Relaxed structures: F-43m CuCl(110) on R-3m Sr3V2O8(01-12)

2 cells of CuCl(110) on 1 of Sr3V2O8(01-12), with [001] along [2-1-10]; the film is strained by +4.7% and −1.2% in the plane and −2.7% along its normal. The learned potential PET-MAD placed the film on the substrate, for up to three pairs of terminations. DFT then relaxed up to 6 Å on each side of the interface, with the rest of the substrate held and the rest of the film rigid, and the same atoms of each slab alone.

The interface (24 Cl, 24 Cu, 40 O, 15 Sr and 10 V atoms), relaxed in r2SCAN+rVV10:
113
Lattice="5.5787 0 0 0 7.4446 0 0 0 57.6" pbc="T T F"
O 2.36 3.59 7.081
Sr 0.087 2.87 7.726
O 2.171 6.241 7.85
V 2.671 4.713 8.306
O 4.346 4.606 8.854
O 4.302 1.287 9.12
O 1.396 1.446 9.239
Sr 0.252 6.611 9.432
O 1.559 4.33 9.597
V 2.868 1.159 10.054
O 2.737 7.092 10.832
Sr 0.032 2.867 11.076
O 2.99 2.358 11.277
O 5.512 5.378 11.617
Sr 2.805 4.876 11.863
O 0.037 0.682 12.092
V 0 6.603 12.817
O 1.395 3.368 13.476
O 4.183 3.368 13.476
Sr 2.789 1.174 13.636
O 1.395 6.424 13.797
O 4.183 6.424 13.797
V 0 3.189 14.455
O 0 1.658 15.19
Sr 2.789 4.953 15.395
O 0 4.414 15.655
O 2.789 0.024 15.973
Sr 0 6.93 16.233
O 2.789 2.78 16.438
V 2.789 1.248 17.173
O 1.394 5.458 17.832
O 4.185 5.458 17.832
Sr 0 3.264 17.992
O 1.394 1.07 18.152
O 4.185 1.07 18.152
V 2.789 5.28 18.811
O 2.789 3.748 19.546
Sr 0 7.043 19.751
O 2.789 6.504 20.011
O 0 2.114 20.329
Sr 2.789 1.576 20.589
O 0 4.87 20.794
V 0 3.339 21.529
O 1.395 0.104 22.187
O 4.183 0.104 22.187
Sr 2.789 5.354 22.348
O 1.395 3.16 22.508
O 4.183 3.16 22.508
V 0 7.37 23.167
O 0.017 5.848 23.896
Sr 2.797 1.666 24.111
O 5.533 1.146 24.372
O 2.926 4.182 24.69
Sr 5.571 3.674 24.952
O 2.71 6.913 25.155
V 2.844 5.388 25.909
O 1.528 2.203 26.408
Sr 0.219 7.364 26.577
O 1.396 5.121 26.772
O 4.296 5.256 26.809
O 4.296 2.048 26.884
V 2.724 1.893 27.593
O 2.286 0.301 28.126
Sr 0.079 3.732 28.366
O 2.501 3.023 28.842
Cu 3.302 6.837 29.326
Cl 5.016 1.617 30.281
Cl 4.641 5.529 30.34
Cu 3.155 2.758 30.761
Cl 2.037 7.244 31.928
Cl 1.696 3.974 31.957
Cu 1.135 1.813 32.078
Cu 0.165 6.117 32.352
Cu 3.175 2.983 33.351
Cl 4.862 1.542 33.739
Cu 3.612 7.07 33.653
Cl 4.622 5.053 33.938
Cu 0.73 1.469 35.538
Cl 2.103 3.33 35.54
Cu 0.73 5.191 35.538
Cl 2.103 7.052 35.54
Cl 4.892 1.469 37.374
Cu 3.519 3.33 37.371
Cl 4.892 5.191 37.374
Cu 3.519 7.052 37.371
Cu 0.73 1.469 39.205
Cl 2.103 3.33 39.208
Cu 0.73 5.191 39.205
Cl 2.103 7.052 39.208
Cl 4.892 1.469 41.042
Cu 3.519 3.33 41.039
Cl 4.892 5.191 41.042
Cu 3.519 7.052 41.039
Cu 0.73 1.469 42.873
Cl 2.103 3.33 42.876
Cu 0.73 5.191 42.873
Cl 2.103 7.052 42.876
Cl 4.892 1.469 44.71
Cu 3.519 3.33 44.707
Cl 4.892 5.191 44.71
Cu 3.519 7.052 44.707
Cl 1.907 3.337 46.361
Cl 1.907 7.059 46.361
Cu 0.578 1.456 46.88
Cu 0.578 5.179 46.88
Cl 4.452 1.536 48.361
Cl 4.452 5.259 48.361
Cu 2.684 3.434 48.462
Cu 2.684 7.156 48.462
Cu 0.938 1.534 49.38
Cu 0.938 5.256 49.38
Cl 1.745 3.393 50.461
Cl 1.745 7.115 50.461

The strained slab of F-43m CuCl(110) alone (24 Cl and 24 Cu atoms), relaxed in r2SCAN+rVV10:
48
Lattice="5.5787 0 0 0 7.4446 0 0 0 34.56" pbc="T T F"
Cl 4.611 1.676 6.931
Cl 4.478 5.296 7.194
Cu 3.579 3.348 8.04
Cu 3.832 7.302 8.061
Cu 5.436 1.793 8.99
Cu 0.146 5.833 8.98
Cl 1.608 3.574 9.094
Cl 1.77 7.413 9.107
Cu 3.316 3.352 10.568
Cu 3.449 7.028 10.58
Cl 4.731 5.207 11
Cl 4.691 1.544 11.081
Cu 0.727 1.492 12.706
Cl 2.1 3.353 12.709
Cu 0.727 5.215 12.706
Cl 2.1 7.076 12.709
Cl 4.889 1.492 14.543
Cu 3.516 3.353 14.54
Cl 4.889 5.215 14.543
Cu 3.516 7.076 14.54
Cu 0.727 1.492 16.374
Cl 2.1 3.353 16.377
Cu 0.727 5.215 16.374
Cl 2.1 7.076 16.377
Cl 4.889 1.492 18.211
Cu 3.516 3.353 18.208
Cl 4.889 5.215 18.211
Cu 3.516 7.076 18.208
Cu 0.727 1.492 20.042
Cl 2.1 3.353 20.045
Cu 0.727 5.215 20.042
Cl 2.1 7.076 20.045
Cl 4.889 1.492 21.879
Cu 3.516 3.353 21.876
Cl 4.889 5.215 21.879
Cu 3.516 7.076 21.876
Cl 1.903 3.361 23.53
Cl 1.903 7.083 23.53
Cu 0.575 1.48 24.049
Cu 0.575 5.202 24.049
Cl 4.449 1.56 25.529
Cl 4.449 5.282 25.529
Cu 2.681 3.457 25.63
Cu 2.681 7.18 25.63
Cu 0.935 1.557 26.549
Cu 0.935 5.28 26.549
Cl 1.742 3.416 27.629
Cl 1.742 7.138 27.629
